Relaxed point defects in In5As3P2 (Cmc21)

Each is one defect in a periodic cell, named by the atoms that it adds and removes. Nearby atoms may have rearranged, and its site needn't be the most stable one. Unless it was free, the lattice is the bulk crystal's, which may come from another functional.

One P vacancy (As18In30P11, charge +3), relaxed in r2SCAN:
59
Lattice="0 7.364 -6.9857 -10.6295 3.682 0 0 7.364 13.9714" pbc="T T T"
P -8.521 9.837 -4.402
As -4.24 9.756 -4.438
P -2.095 6.163 -4.334
In -10.6 8.621 -3.569
In -6.464 8.581 -3.565
In -2.135 8.551 -3.428
P -8.531 4.87 -0.893
As -4.329 4.865 -0.885
As -10.543 8.559 -0.889
As -6.393 8.602 -0.92
P -2.092 8.607 -0.853
P -8.522 12.261 -0.898
In -2.129 6.125 -0.552
In -4.196 2.359 -0.103
In -0.013 2.365 -0.112
In -6.493 6.131 -0.072
In -4.217 9.759 -0.048
In -8.469 9.897 0.029
In -10.598 13.442 -0.019
As -0.038 2.414 2.549
As -6.463 6.208 2.572
P -8.459 9.895 2.601
As -4.273 9.859 2.584
As -10.533 13.517 2.618
As -6.394 13.504 2.629
In -8.538 4.829 3.517
In -4.178 12.374 3.466
In -10.609 16.046 3.472
In -4.678 4.681 3.605
In -10.146 8.37 3.622
In -6.395 8.656 3.551
In -8.453 12.235 3.637
In -2.098 9.092 3.717
As -4.263 4.91 6.141
As -4.239 12.285 6.103
As -0.015 12.281 6.114
As -6.408 15.937 6.101
As -10.611 8.592 6.153
As -6.382 8.6 6.157
P -2.099 8.615 6.169
P -8.529 12.245 6.163
In -6.469 6.117 6.99
In -2.128 6.205 6.991
In -4.21 9.823 7
In -10.599 13.488 6.993
In -6.432 13.46 6.955
In -8.511 17.218 7.004
In -8.484 9.88 7.082
In -2.129 13.533 7.055
P -2.084 6.157 9.554
P -8.516 9.847 9.625
As -4.241 9.798 9.621
As -10.62 13.488 9.62
As -6.383 13.473 9.587
In -4.195 12.286 10.416
In -2.112 8.532 10.5
In -6.438 8.629 10.46
In -8.494 12.229 10.517
P -2.105 8.533 13.073

One P vacancy (As18In30P11, charge -3), relaxed in r2SCAN:
59
Lattice="0 7.364 -6.9857 -10.6295 3.682 0 0 7.364 13.9714" pbc="T T T"
P -2.099 6.197 -4.382
P -8.551 9.908 -4.363
As -4.185 10.052 -4.33
In -10.624 8.656 -3.493
In -6.381 8.77 -3.547
In -2.14 8.595 -3.399
P -8.557 4.875 -0.877
As -4.22 4.913 -0.91
As -0.05 4.93 -0.865
As -6.352 8.599 -0.908
P -8.534 12.261 -0.885
P -2.097 8.378 -0.792
In -6.439 6.087 -0.073
In -4.201 2.445 0.011
In -0.005 2.444 0.025
In -0.051 9.749 -0.011
In -4.116 9.777 -0.026
In -8.5 9.853 0.012
In -2.154 5.993 0.56
As -6.461 6.158 2.564
As -4.035 9.698 2.637
P -8.444 9.876 2.579
As -6.33 13.495 2.567
As -0.078 2.658 2.682
As -0.139 9.668 2.659
In -0.249 5.437 3.211
In -3.931 5.479 3.189
In -6.353 8.666 3.35
In -0.001 12.203 3.436
In -8.499 12.261 3.447
In -8.596 4.974 3.524
In -4.171 12.202 3.451
In -2.112 7.85 3.664
As -4.183 4.881 5.972
As -0.049 4.87 6.014
As -6.38 8.579 6.042
P -8.534 12.214 6.071
As -4.248 12.248 6.113
As -10.625 15.929 6.11
As -6.386 15.935 6.11
P -2.097 8.525 6.209
In -6.37 6.06 6.875
In -6.465 13.43 6.95
In -4.196 9.739 6.962
In -8.558 9.786 6.967
In -10.628 13.417 6.962
In -2.126 13.541 7.017
In -8.509 17.219 7.036
In -2.124 6.12 7.098
P -8.543 9.815 9.577
As -4.243 9.836 9.607
As -10.626 13.513 9.615
As -6.398 13.572 9.597
P -2.091 6.139 9.669
In -6.432 8.614 10.438
In -4.198 12.34 10.442
In -2.118 8.548 10.539
In -8.498 12.224 10.522
P -2.106 8.576 13.114

One P vacancy (As18In30P11, charge +1), relaxed in r2SCAN:
59
Lattice="0 7.364 -6.9857 -10.6295 3.682 0 0 7.364 13.9714" pbc="T T T"
P -2.092 6.153 -4.37
P -8.553 9.866 -4.36
As -4.179 9.876 -4.346
In -0.011 4.938 -3.509
In -6.433 8.695 -3.528
In -2.112 8.506 -3.413
P -8.532 4.88 -0.875
As -6.39 8.614 -0.894
P -8.505 12.276 -0.885
As -4.266 4.894 -0.839
P -2.087 8.535 -0.813
As -10.617 8.579 -0.826
In -4.184 9.809 -0.084
In -10.617 13.474 -0.064
In -4.187 2.388 -0.003
In -0.005 2.383 -0.014
In -6.464 6.123 -0.036
In -8.496 9.893 0.031
In -2.138 6.136 0.097
As -0.009 2.463 2.64
As -6.31 6.133 2.596
As -4.298 9.785 2.564
As -0.011 9.768 2.593
P -8.606 9.861 2.594
As -6.35 13.467 2.579
In -0.126 5.001 3.418
In -3.961 5.074 3.365
In -6.519 8.61 3.444
In -8.457 4.888 3.546
In -2.169 8.507 3.508
In -8.48 12.234 3.526
In -4.164 12.272 3.485
In -0.006 12.29 3.47
As -4.197 4.938 6.035
As -0.035 4.938 6.082
P -2.11 8.54 6.09
As -6.396 8.609 6.083
P -8.523 12.252 6.103
As -4.25 12.276 6.116
As -0.004 12.268 6.114
As -6.39 15.95 6.112
In -6.406 6.12 6.913
In -4.196 9.783 6.938
In -0.002 9.763 6.93
In -8.513 9.868 7.011
In -6.445 13.461 6.979
In -2.127 13.539 7.022
In -8.513 17.22 7.033
In -2.136 6.18 7.087
P -2.101 6.151 9.635
P -8.531 9.808 9.593
As -4.241 9.815 9.593
As -10.627 13.482 9.591
As -6.373 13.526 9.629
In -6.421 8.6 10.442
In -2.12 8.549 10.533
In -8.496 12.215 10.517
In -4.167 12.312 10.458
P -2.103 8.56 13.101

One P vacancy (As18In30P11, charge -1), relaxed in r2SCAN:
59
Lattice="0 7.364 -6.9857 -10.6295 3.682 0 0 7.364 13.9714" pbc="T T T"
P -2.11 6.188 -4.381
As -4.235 9.829 -4.395
P -8.626 9.915 -4.331
In -6.481 8.748 -3.517
In -0.067 4.966 -3.42
In -2.12 8.556 -3.39
As -4.378 4.832 -0.983
As -6.396 8.629 -0.88
P -8.505 12.255 -0.891
P -8.616 4.902 -0.842
P -2.117 8.418 -0.785
As -0.15 4.974 -0.737
In -4.248 2.362 -0.053
In -6.5 6.108 -0.071
In -4.135 9.832 -0.064
In -0.011 9.71 -0.028
In -8.546 9.866 0.045
In -0.062 2.463 0.071
In -2.444 6.041 0.377
As -6.224 13.446 2.53
As -6.4 6.13 2.567
As -3.999 9.62 2.614
P -8.469 9.874 2.615
As -10.565 13.488 2.614
As -0.099 2.721 2.738
In -3.951 5.099 2.957
In -6.357 8.631 3.382
In -10.59 15.992 3.445
In -8.587 4.983 3.528
In -4.092 12.148 3.483
In -8.389 12.271 3.465
In -0.154 5.438 3.575
In -1.756 8.094 3.592
As -4.134 4.924 5.831
P -2.088 8.531 6.146
As -6.379 8.587 6.052
P -8.535 12.224 6.069
As -4.264 12.262 6.123
As -0.016 12.257 6.104
As -6.45 15.925 6.088
As -0.007 4.877 6.186
In -6.334 6.066 6.833
In -4.189 9.752 6.93
In -8.497 9.839 7.021
In -10.626 13.435 6.956
In -6.487 13.446 6.963
In -2.133 13.542 7.014
In -2.14 6.151 7.088
In -8.554 17.23 7.054
P -8.482 9.841 9.605
As -4.224 9.829 9.573
As -10.62 13.515 9.62
As -6.429 13.58 9.605
P -2.083 6.147 9.651
In -6.39 8.582 10.419
In -4.223 12.343 10.377
In -2.11 8.556 10.534
In -8.5 12.235 10.556
P -2.115 8.571 13.106

One P vacancy (As18In30P11, charge +2, atomic moments summing to 0.4 μB), relaxed in r2SCAN:
59
Lattice="0 7.364 -6.9857 -10.6295 3.682 0 0 7.364 13.9714" pbc="T T T"
P -2.092 6.154 -4.352
As -4.218 9.807 -4.393
P -8.533 9.853 -4.386
In -10.613 8.62 -3.554
In -6.452 8.634 -3.548
In -2.117 8.536 -3.445
P -8.528 4.875 -0.883
As -4.316 4.868 -0.874
As -10.556 8.555 -0.875
As -6.392 8.607 -0.909
P -2.092 8.596 -0.858
P -8.514 12.264 -0.891
In -2.127 6.132 -0.382
In -0.01 2.364 -0.058
In -4.209 9.775 -0.055
In -4.188 2.366 -0.049
In -6.484 6.132 -0.046
In -8.476 9.898 0.04
In -10.602 13.457 -0.041
As -0.01 2.439 2.592
As -6.387 6.169 2.59
As -4.292 9.818 2.585
P -8.541 9.874 2.602
As -10.582 13.489 2.606
As -6.372 13.489 2.612
In -8.491 4.858 3.532
In -4.302 4.881 3.51
In -10.514 8.561 3.516
In -6.472 8.632 3.506
In -4.169 12.324 3.477
In -10.623 16.009 3.477
In -2.128 8.831 3.644
In -8.465 12.231 3.581
As -4.235 4.92 6.122
As -0.002 4.922 6.131
As -6.39 8.601 6.125
P -8.525 12.246 6.131
As -4.244 12.277 6.111
As -0.006 12.273 6.118
As -6.397 15.942 6.106
P -2.103 8.575 6.155
In -6.445 6.117 6.961
In -2.125 6.183 7.049
In -4.206 9.802 6.975
In -10.609 13.467 6.966
In -6.438 13.459 6.963
In -2.128 13.532 7.042
In -8.507 17.218 7.016
In -8.496 9.874 7.053
P -2.09 6.154 9.602
P -8.525 9.831 9.615
As -4.24 9.804 9.61
As -10.621 13.483 9.607
As -6.378 13.5 9.604
In -4.184 12.297 10.429
In -2.115 8.539 10.518
In -6.432 8.618 10.454
In -8.492 12.224 10.52
P -2.103 8.545 13.086

One P vacancy (As18In30P11, charge -2, atomic moments summing to 0.5 μB), relaxed in r2SCAN:
59
Lattice="0 7.364 -6.9857 -10.6295 3.682 0 0 7.364 13.9714" pbc="T T T"
P -2.106 6.193 -4.379
As -4.205 9.977 -4.357
P -8.584 9.908 -4.347
In -0.029 4.97 -3.455
In -6.422 8.763 -3.536
In -2.139 8.579 -3.402
As -4.323 4.862 -0.964
P -8.592 4.891 -0.857
As -6.376 8.617 -0.897
P -8.514 12.262 -0.886
As -0.097 4.956 -0.798
P -2.11 8.409 -0.799
In -6.477 6.102 -0.069
In -4.229 2.404 -0.012
In -0.038 2.454 0.049
In -0.028 9.723 -0.011
In -4.129 9.814 -0.05
In -8.52 9.865 0.033
In -2.326 6.019 0.413
As -6.281 13.472 2.548
As -6.418 6.144 2.568
As -4.023 9.661 2.619
As -0.063 9.713 2.646
P -8.453 9.877 2.6
As -0.083 2.678 2.709
In -3.89 5.335 3.055
In -0.172 5.403 3.443
In -6.354 8.648 3.366
In -10.614 15.925 3.438
In -8.583 4.974 3.527
In -4.134 12.176 3.468
In -8.45 12.27 3.458
In -1.961 7.926 3.616
As -4.151 4.912 5.894
As -6.378 8.587 6.046
As -0.018 4.869 6.124
P -8.535 12.22 6.071
As -4.257 12.255 6.119
As -0.008 12.252 6.106
As -6.42 15.93 6.103
P -2.09 8.525 6.174
In -6.345 6.068 6.852
In -4.187 9.743 6.944
In 0 9.744 6.959
In -8.519 9.817 7.001
In -6.477 13.438 6.956
In -2.131 13.542 7.017
In -8.534 17.225 7.045
In -2.13 6.14 7.097
P -8.513 9.824 9.596
As -4.233 9.827 9.587
As -10.624 13.514 9.62
As -6.416 13.578 9.599
P -2.088 6.142 9.663
In -6.41 8.598 10.433
In -4.215 12.337 10.398
In -2.114 8.55 10.54
In -8.501 12.229 10.541
P -2.116 8.575 13.114

One P vacancy (As18In30P11, charge -4, atomic moments summing to 0.5 μB), relaxed in r2SCAN:
59
Lattice="0 7.364 -6.9857 -10.6295 3.682 0 0 7.364 13.9714" pbc="T T T"
P -2.097 6.192 -4.385
P -8.533 9.878 -4.365
As -4.21 10.014 -4.333
In -10.619 8.661 -3.486
In -6.376 8.718 -3.542
In -2.13 8.615 -3.443
P -8.545 4.884 -0.869
As -4.178 4.952 -0.883
As -0.086 4.951 -0.859
P -2.105 8.451 -0.86
As -6.363 8.592 -0.893
P -8.547 12.251 -0.887
In -4.192 2.474 0.011
In 0 2.459 0.009
In -6.42 6.082 -0.032
In -8.52 9.84 0.025
In -4.13 9.786 -0.009
In -0.054 9.768 -0.021
In -2.134 6.154 0.623
As -6.384 6.116 2.608
As -4.07 9.709 2.648
As -0.131 9.695 2.646
P -8.498 9.834 2.599
As -6.365 13.506 2.591
As -0.038 2.62 2.658
In -0.353 5.367 3.225
In -3.806 5.383 3.252
In -6.383 8.644 3.347
In -8.521 12.231 3.446
In -4.185 12.212 3.434
In -10.616 15.898 3.422
In -8.56 4.951 3.508
In -2.107 7.851 3.527
As -4.218 4.885 6.024
As -0.038 4.885 6.029
As -6.391 8.579 6.049
P -2.098 8.514 6.137
P -8.538 12.224 6.072
As -4.246 12.244 6.103
As -10.626 15.93 6.104
As -6.374 15.948 6.112
In -6.403 6.061 6.903
In -4.18 9.723 6.942
In -6.459 13.434 6.941
In -0.023 9.725 6.954
In -8.553 9.801 6.981
In -2.128 13.541 7.019
In -8.51 17.219 7.036
In -2.131 6.128 7.085
P -8.534 9.842 9.589
As -4.237 9.833 9.595
As -10.626 13.517 9.613
As -6.389 13.544 9.589
P -2.091 6.144 9.662
In -6.433 8.629 10.442
In -2.118 8.545 10.536
In -8.495 12.234 10.529
In -4.187 12.332 10.467
P -2.105 8.579 13.11

One As vacancy (As17In30P12, charge +3), relaxed in r2SCAN:
59
Lattice="0 7.364 -6.9857 -10.6295 3.682 0 0 7.364 13.9714" pbc="T T T"
P -2.086 6.162 -4.398
P -8.518 9.809 -4.406
As -4.286 9.785 -4.432
In -0.014 4.915 -3.562
In -2.145 8.525 -3.478
In -6.455 8.623 -3.471
In -8.969 11.991 -3.306
P -8.591 4.847 -0.885
As -4.172 4.877 -0.88
As -0.012 4.911 -0.906
P -2.091 8.579 -0.904
As -6.384 8.636 -0.819
P -8.565 12.237 -0.846
In -6.438 6.064 -0.609
In -4.204 2.366 -0.099
In -0.035 2.423 -0.083
In -2.098 6.213 0.022
In -4.148 9.78 -0.03
In -0.03 9.794 0.002
In -8.553 9.838 0.053
As -0.037 2.524 2.574
P -2.029 6.21 2.594
As -4.155 9.829 2.604
As -0.022 9.831 2.632
P -8.554 9.897 2.611
As -6.373 13.492 2.571
In -10.58 8.667 3.542
In -8.511 12.309 3.547
In -4.165 12.346 3.476
In -10.623 16.006 3.476
In -3.721 4.69 3.611
In -2.084 8.549 3.631
In -6.404 9.148 3.632
As -4.239 4.92 6.131
P -8.527 12.252 6.114
As -4.266 12.276 6.111
As -0.017 12.262 6.112
As -6.399 15.924 6.088
As -0.006 4.918 6.154
As -6.386 8.615 6.151
P -2.098 8.565 6.159
In -6.466 6.104 6.921
In -4.162 9.806 6.988
In -10.619 13.456 6.951
In -6.452 13.455 6.984
In -2.137 13.531 7.005
In -8.51 17.179 6.985
In -2.115 6.199 7.077
In -8.528 9.889 7.059
P -2.086 6.166 9.623
P -8.53 9.823 9.611
As -4.245 9.809 9.612
As -0.004 9.799 9.59
As -6.381 13.5 9.645
In -6.437 8.613 10.429
In -4.15 12.296 10.417
In -2.124 8.549 10.517
In -8.526 12.203 10.488
P -2.102 8.551 13.082

One As vacancy (As17In30P12, charge -3), relaxed in r2SCAN:
59
Lattice="0 7.364 -6.9857 -10.6295 3.682 0 0 7.364 13.9714" pbc="T T T"
P -2.117 6.232 -4.36
P -8.472 10.049 -4.336
As -4.325 10.036 -4.294
In -6.451 8.669 -3.459
In -2.22 8.66 -3.454
In -10.572 8.784 -3.538
P -8.457 12.237 -0.987
P -8.514 4.889 -0.883
As -4.3 4.944 -0.856
As -10.594 8.616 -0.895
P -2.104 8.59 -0.88
As -6.378 8.375 -0.774
In 0 2.409 -0.074
In -10.559 13.423 -0.115
In -4.189 2.466 0.041
In -2.12 6.18 0.02
In -4.246 9.778 -0.013
In -8.415 9.863 0.037
In -6.482 5.869 0.585
As -0.079 2.479 2.57
P -2.034 6.192 2.585
P -8.347 9.711 2.629
As -4.388 9.666 2.647
As -10.561 13.482 2.575
As -6.376 13.478 2.681
In -4.5 5.463 3.174
In -8.249 5.347 3.282
In -2.12 8.582 3.441
In -10.566 8.671 3.359
In -4.184 12.188 3.432
In -10.618 15.981 3.442
In -6.474 7.869 3.538
In -8.473 12.104 3.533
As -4.305 4.882 5.978
P -2.101 8.543 6.071
As -10.623 8.588 6.056
P -8.529 12.225 6.12
As -4.238 12.255 6.099
As -0.005 12.258 6.114
As -6.382 15.97 6.126
As -6.381 8.568 6.161
In -6.426 6.074 7.024
In -2.189 6.113 6.953
In -0.018 9.743 6.951
In -8.503 9.824 7.042
In -4.185 9.753 6.956
In -6.441 13.464 6.95
In -2.133 13.545 7.036
In -8.518 17.249 7.059
P -2.109 6.132 9.567
As -4.238 9.83 9.606
P -8.528 9.864 9.617
As -0.007 9.891 9.606
As -6.379 13.528 9.595
In -2.116 8.539 10.521
In -6.435 8.627 10.465
In -8.511 12.262 10.537
In -4.17 12.321 10.493
P -2.129 8.568 13.096

One As vacancy (As17In30P12, charge +1), relaxed in r2SCAN:
59
Lattice="0 7.364 -6.9857 -10.6295 3.682 0 0 7.364 13.9714" pbc="T T T"
P -2.018 6.19 -4.342
As -3.997 9.771 -4.32
P -8.49 9.863 -4.343
In -10.568 8.586 -3.566
In -1.607 8.612 -3.487
In -6.33 8.669 -3.518
In -9.026 12.287 -3.51
P -8.472 4.83 -0.891
As -4.262 4.93 -0.861
As -10.623 8.618 -0.86
As -6.368 8.613 -0.875
P -2.054 8.584 -0.907
P -8.571 12.263 -0.918
In -10.624 6.057 -0.523
In -4.156 9.792 -0.066
In -4.183 2.455 0.035
In -6.454 6.139 0.004
In -2.144 6.206 0.011
In -8.485 9.895 0.019
In -10.625 13.404 0.056
As -6.642 6.065 2.635
P -2.225 6.174 2.592
P -8.532 9.846 2.604
As -4.281 9.791 2.585
As -6.383 13.494 2.615
As -0.01 9.814 2.679
In -4.341 4.903 3.455
In -6.458 8.556 3.46
In -4.195 12.276 3.47
In -10.623 16.008 3.472
In -0.069 5.348 3.614
In -2.165 8.574 3.555
In -8.486 12.246 3.569
As -4.28 4.921 6.1
As -6.384 8.589 6.102
P -2.112 8.563 6.124
P -8.522 12.245 6.134
As -4.241 12.27 6.114
As -10.624 15.943 6.119
As -6.358 15.962 6.132
As -0.019 4.892 6.173
In -6.482 6.1 6.946
In -2.171 6.184 7.039
In -4.196 9.783 6.967
In -0.004 9.758 6.953
In -8.487 9.859 7.036
In -6.43 13.466 6.965
In -2.11 13.499 7.067
In -8.503 17.172 7.069
P -2.114 6.134 9.608
P -8.513 9.814 9.603
As -4.241 9.857 9.61
As -10.617 13.444 9.616
As -6.356 13.532 9.606
In -2.154 8.524 10.497
In -6.414 8.625 10.471
In -8.45 12.202 10.489
In -4.145 12.367 10.467
P -2.154 8.525 13.095

One As vacancy (As17In30P12, charge -1), relaxed in r2SCAN:
59
Lattice="0 7.364 -6.9857 -10.6295 3.682 0 0 7.364 13.9714" pbc="T T T"
P -8.531 9.823 -4.399
P -2.202 6.241 -4.324
As -4.355 10.108 -4.244
In -0.053 5.064 -3.517
In -6.436 8.623 -3.452
In -2.213 8.679 -3.456
P -8.418 12.254 -1.124
P -8.645 4.822 -0.929
As -0.008 4.949 -0.874
P -2.077 8.578 -0.894
As -6.386 8.403 -0.767
As -4.4 4.984 -0.719
In -10.526 13.423 -0.16
In -0.065 2.417 -0.079
In -2.16 6.189 0.049
In -4.2 9.744 -0.048
In -8.428 9.892 -0.005
In -4.249 2.479 0.086
In -6.75 5.935 0.453
As -10.454 13.442 2.533
As -0.021 2.457 2.57
P -2.043 6.198 2.615
P -8.285 9.645 2.602
As -4.16 9.827 2.59
As -6.369 13.489 2.658
In -8.3 4.98 3.089
In -10.545 8.645 3.383
In -4.146 12.314 3.446
In -10.577 15.952 3.431
In -4.402 5.486 3.52
In -6.061 8.16 3.47
In -2.002 8.598 3.458
In -8.398 12.055 3.548
As -4.266 4.896 6.133
P -2.105 8.549 6.069
As -10.621 8.588 6.06
As -6.381 8.565 6.109
P -8.547 12.231 6.118
As -0.073 12.242 6.094
As -4.265 12.258 6.094
As -6.396 15.962 6.117
In -6.456 13.462 6.94
In -6.448 6.09 7.009
In -2.129 6.157 7.005
In -8.508 9.837 7.015
In -4.189 9.762 6.952
In -0.039 9.75 6.962
In -8.569 17.166 6.997
In -2.184 13.549 7.058
P -2.049 6.158 9.593
As -4.237 9.839 9.613
P -8.512 9.86 9.589
As -0.042 9.884 9.615
As -6.399 13.517 9.59
In -6.428 8.636 10.459
In -8.536 12.264 10.494
In -2.129 8.549 10.552
In -4.257 12.325 10.574
P -2.194 8.584 13.131

One As vacancy (As17In30P12, charge -2, atomic moments summing to 0.5 μB), relaxed in r2SCAN:
59
Lattice="0 7.364 -6.9857 -10.6295 3.682 0 0 7.364 13.9714" pbc="T T T"
P -8.497 9.948 -4.361
P -2.158 6.232 -4.338
As -4.336 10.061 -4.268
In -6.446 8.643 -3.456
In -2.21 8.663 -3.452
In -10.623 8.764 -3.528
P -8.431 12.252 -1.064
P -8.585 4.853 -0.908
As -10.616 8.624 -0.885
P -2.088 8.586 -0.883
As -4.35 4.965 -0.779
As -6.383 8.392 -0.768
In -0.035 2.413 -0.075
In -10.538 13.428 -0.144
In -2.137 6.186 0.038
In -4.221 9.761 -0.026
In -8.424 9.885 0.011
In -4.224 2.47 0.066
In -6.624 5.904 0.516
As -10.509 13.466 2.548
As -0.046 2.473 2.57
P -2.038 6.199 2.602
P -8.325 9.686 2.609
As -4.29 9.735 2.624
As -6.371 13.484 2.667
In -8.249 5.179 3.172
In -4.444 5.454 3.359
In -2.063 8.596 3.448
In -10.556 8.661 3.371
In -4.166 12.245 3.44
In -10.599 15.968 3.437
In -6.284 7.995 3.48
In -8.437 12.086 3.539
As -4.281 4.889 6.054
P -2.104 8.548 6.07
As -10.62 8.593 6.056
As -6.38 8.567 6.128
P -8.537 12.227 6.118
As -4.251 12.257 6.098
As -0.04 12.25 6.105
As -6.394 15.965 6.123
In -6.449 13.462 6.947
In -6.433 6.087 7.013
In -2.155 6.137 6.979
In -0.028 9.747 6.956
In -8.501 9.829 7.029
In -4.189 9.756 6.956
In -8.546 17.207 7.034
In -2.159 13.547 7.051
P -2.082 6.144 9.581
As -4.237 9.833 9.612
P -8.52 9.859 9.602
As -0.024 9.886 9.609
As -6.39 13.52 9.595
In -2.123 8.543 10.54
In -6.432 8.63 10.463
In -8.526 12.259 10.514
In -4.214 12.32 10.541
P -2.165 8.577 13.117

One As vacancy (As17In30P12, charge -4, atomic moments summing to 0.5 μB), relaxed in r2SCAN:
59
Lattice="0 7.364 -6.9857 -10.6295 3.682 0 0 7.364 13.9714" pbc="T T T"
P -2.103 6.206 -4.363
P -8.493 10.014 -4.341
As -4.281 10.005 -4.318
In -2.179 8.642 -3.468
In -10.568 8.739 -3.538
In -6.436 8.698 -3.499
P -8.484 4.917 -0.866
As -10.603 8.606 -0.884
P -2.112 8.581 -0.881
P -8.488 12.236 -0.927
As -4.333 4.968 -0.847
As -6.383 8.443 -0.843
In -10.587 13.428 -0.088
In -4.183 2.485 0.026
In -10.615 6.086 -0.037
In -2.134 6.168 0.033
In -4.244 9.791 -0.016
In -8.43 9.866 0.055
In -6.481 6.023 0.636
As 0 2.442 2.61
P -2.088 6.153 2.606
P -8.382 9.732 2.637
As -4.382 9.69 2.64
As -10.592 13.495 2.597
As -6.372 13.481 2.677
In -4.598 5.397 3.202
In -8.126 5.265 3.35
In -6.477 7.852 3.373
In -2.14 8.555 3.439
In -10.59 8.656 3.353
In -4.166 12.198 3.424
In -10.618 15.996 3.447
In -8.488 12.12 3.521
As -4.289 4.891 6
As -0.003 4.907 6.061
As -6.387 8.547 6.07
P -2.107 8.55 6.07
P -8.527 12.22 6.114
As -4.24 12.249 6.097
As -10.622 15.952 6.115
As -6.381 15.973 6.127
In -4.22 9.731 6.947
In -0.016 9.744 6.942
In -6.43 6.078 7.014
In -2.182 6.126 6.971
In -8.482 9.804 7.022
In -6.441 13.463 6.954
In -2.134 13.543 7.038
In -8.509 17.274 7.061
P -2.101 6.16 9.583
As -4.241 9.836 9.603
P -8.52 9.86 9.606
As 0 9.867 9.598
As -6.381 13.531 9.596
In -6.433 8.624 10.467
In -2.116 8.554 10.528
In -4.171 12.329 10.502
In -8.503 12.255 10.555
P -2.12 8.574 13.104

One In vacancy (As18In29P12, charge -3), relaxed in r2SCAN:
59
Lattice="0 7.364 -6.9857 -10.6295 3.682 0 0 7.364 13.9714" pbc="T T T"
P -2.089 6.167 -4.372
As -4.239 9.847 -4.358
P -8.522 9.863 -4.363
In -10.611 8.636 -3.513
In -6.431 8.633 -3.492
In -2.112 8.563 -3.433
In -8.488 12.235 -3.316
P -8.526 4.89 -0.879
As -4.253 4.917 -0.887
As -10.614 8.608 -0.859
As -6.378 8.627 -0.852
P -2.116 8.586 -0.86
P -8.329 12.383 -0.795
In -4.17 9.948 -0.066
In -10.537 13.394 -0.103
In -4.191 2.42 -0.021
In -0.006 2.418 -0.024
In -6.447 6.135 0.008
In -8.498 10.004 0.018
In -2.131 6.197 0.056
As -6.37 13.483 2.277
As -10.606 6.14 2.626
As -6.38 6.139 2.637
P -2.104 6.16 2.63
As -4.246 9.835 2.606
P -8.506 9.86 2.613
As -10.59 13.471 2.591
In -4.298 12.364 3.432
In -10.623 15.984 3.394
In -2.112 8.574 3.531
In -10.601 8.664 3.48
In -8.356 12.289 3.495
In -4.176 4.964 3.628
In -6.428 8.648 3.585
As -10.623 8.594 6.133
P -2.127 8.55 6.115
P -8.523 12.234 6.099
As -4.249 12.25 6.102
As -10.627 15.948 6.08
As -6.385 15.956 6.099
As -4.537 5.084 6.229
As -6.399 8.244 6.189
In -4.331 9.701 6.868
In -0.013 9.74 6.923
In -8.376 9.793 6.947
In -6.444 13.454 6.948
In -2.229 6.092 6.961
In -2.135 13.524 7.011
In -8.507 17.223 7.034
P -2.118 6.138 9.582
P -8.494 9.815 9.573
As -4.272 9.794 9.564
As -10.619 13.496 9.596
As -6.378 13.499 9.606
In -6.436 8.461 10.409
In -4.171 12.272 10.431
In -2.137 8.528 10.477
In -8.492 12.184 10.51
P -2.103 8.562 13.078

One In vacancy (As18In29P12, charge -2, atomic moments summing to 0.6 μB), relaxed in r2SCAN:
59
Lattice="0 7.364 -6.9857 -10.6295 3.682 0 0 7.364 13.9714" pbc="T T T"
P -2.087 6.166 -4.375
As -4.231 9.843 -4.363
P -8.516 9.862 -4.364
In -10.608 8.641 -3.515
In -6.423 8.634 -3.505
In -2.113 8.557 -3.433
P -8.519 4.891 -0.88
As -4.231 4.915 -0.894
As -10.586 8.638 -0.858
As -6.343 8.622 -0.865
P -2.091 8.587 -0.857
P -8.36 12.389 -0.838
In -4.15 9.945 -0.058
In -10.546 13.438 -0.082
In -4.184 2.419 -0.025
In -10.622 6.112 -0.03
In -6.43 6.124 -0.017
In -8.44 9.99 0.03
In -2.12 6.197 0.061
As -6.377 13.495 2.256
As -10.613 6.146 2.621
As -6.357 6.115 2.611
P -2.112 6.156 2.635
As -4.247 9.83 2.621
P -8.501 9.864 2.619
As -10.598 13.475 2.599
In -4.312 12.367 3.429
In -10.628 15.984 3.411
In -6.439 8.603 3.534
In -2.118 8.561 3.535
In -10.612 8.663 3.471
In -8.372 12.292 3.493
In -8.484 4.881 3.619
In -4.171 4.944 3.64
As -0.022 4.928 6.123
P -2.124 8.536 6.114
P -8.521 12.229 6.091
As -4.27 12.235 6.098
As -10.628 15.943 6.089
As -6.383 15.955 6.101
As -4.567 5.081 6.241
As -6.428 8.294 6.168
In -4.296 9.688 6.91
In -0.014 9.739 6.935
In -2.252 6.091 6.984
In -8.431 9.802 6.98
In -6.45 13.457 6.958
In -2.143 13.517 7.011
In -8.508 17.225 7.032
P -2.123 6.132 9.593
P -8.502 9.817 9.588
As -4.272 9.789 9.583
As -10.621 13.497 9.602
As -6.381 13.499 9.608
In -6.446 8.459 10.418
In -4.169 12.278 10.425
In -2.133 8.523 10.486
In -8.494 12.191 10.513
P -2.092 8.564 13.082
